Relaxed surfaces of Mn2GaHg (P4/mmm)

Miller indices refer to the conventional cell with roughly a = 3.0 Å, c = 7.2 Å. A slab's termination, or an adsorbate's site, needn't be the most stable one. Unless it was free, the lattice is the bulk crystal's, which may come from another functional.

A (001) slab (4 Ga, 4 Hg and 8 Mn atoms), relaxed in r2SCAN:
16
Lattice="4.1636 0 0 0 4.1636 0 0 0 29.2977" pbc="T T F"
Hg 0 0 7.257
Mn 2.082 0 9.214
Mn 0 2.082 9.214
Ga 0 0 10.894
Ga 2.082 2.082 10.854
Mn 2.082 0 12.566
Mn 0 2.082 12.566
Hg 2.082 2.082 14.626
Hg 0 0 14.672
Mn 2.082 0 16.732
Mn 0 2.082 16.732
Ga 0 0 18.445
Ga 2.082 2.082 18.403
Mn 2.082 0 20.085
Mn 0 2.082 20.085
Hg 2.082 2.082 22.039

A (001) slab (2 Ga, 2 Hg and 4 Mn atoms, net moment 0.3 μB), relaxed in r2SCAN with the first 3 atoms held:
8
Lattice="2.9441 0 0 0 2.9441 0 0 0 27.2265" pbc="T T F"
Hg 0 0 12.578
Mn 1.472 1.472 14.649
Ga 0 0 16.332
Mn 1.472 1.472 7.172
Ga 0 0 8.809
Mn 1.472 1.472 10.496
Mn 1.472 1.472 18.007
Hg 0 0 20.104

A (102) slab (5 Ga, 5 Hg and 10 Mn atoms), relaxed in r2SCAN:
20
Lattice="2.9441 0 0 0 9.5422 0 0 0 23.7864" pbc="T T F"
Hg 0 2.909 6.886
Mn 1.472 0.349 7.117
Ga 0 7.65 7.177
Mn 1.472 5.409 7.313
Hg 0 1.192 9.499
Ga 0 5.885 9.547
Mn 1.472 8.142 9.522
Mn 1.472 3.664 9.71
Mn 1.472 6.314 11.788
Ga 0 4.093 11.895
Hg 0 8.864 11.895
Mn 1.472 1.872 12.002
Mn 1.472 4.522 14.079
Ga 0 2.301 14.242
Mn 1.472 0.044 14.267
Hg 0 6.994 14.29
Mn 1.472 2.777 16.476
Ga 0 0.536 16.612
Mn 1.472 7.837 16.673
Hg 0 5.277 16.903

A (103) slab (12 Ga, 12 Hg and 24 Mn atoms), relaxed in r2SCAN:
48
Lattice="5.8882 0 0 0 11.5928 0 0 0 25.7217" pbc="T T F"
Hg 0 2.824 7.104
Mn 1.462 5.108 7.84
Mn 4.426 5.108 7.84
Ga 2.944 7.248 7.957
Ga 0 7.256 8.002
Mn 1.483 9.374 8.422
Mn 4.406 9.374 8.422
Hg 0 0.214 8.601
Hg 2.944 0.276 8.72
Mn 1.481 2.56 9.643
Mn 4.407 2.56 9.643
Ga 2.944 4.77 10.01
Ga 0 4.791 10.056
Mn 1.475 7.048 10.378
Mn 4.413 7.048 10.378
Hg 0 9.627 10.892
Hg 2.944 9.594 10.915
Mn 1.477 0.406 11.591
Mn 4.412 0.406 11.591
Ga 0 2.596 11.885
Ga 2.944 2.602 11.9
Mn 1.472 4.812 12.287
Mn 4.416 4.812 12.287
Hg 0 7.309 12.855
Hg 2.944 7.288 12.873
Mn 1.472 9.785 13.441
Mn 4.416 9.785 13.441
Ga 0 0.401 13.829
Ga 2.944 0.408 13.844
Mn 1.467 2.598 14.138
Mn 4.421 2.598 14.138
Hg 0 5.004 14.813
Hg 2.944 4.971 14.837
Mn 1.469 7.549 15.35
Mn 4.42 7.549 15.35
Ga 0 9.826 15.718
Ga 2.944 9.805 15.673
Mn 1.463 0.442 16.086
Mn 4.425 0.442 16.086
Hg 0 2.728 17.003
Hg 2.944 2.791 17.123
Mn 1.461 5.223 17.306
Mn 4.427 5.223 17.306
Ga 2.944 7.341 17.727
Ga 0 7.349 17.772
Mn 1.482 9.489 17.889
Mn 4.406 9.489 17.889
Hg 2.944 0.181 18.623
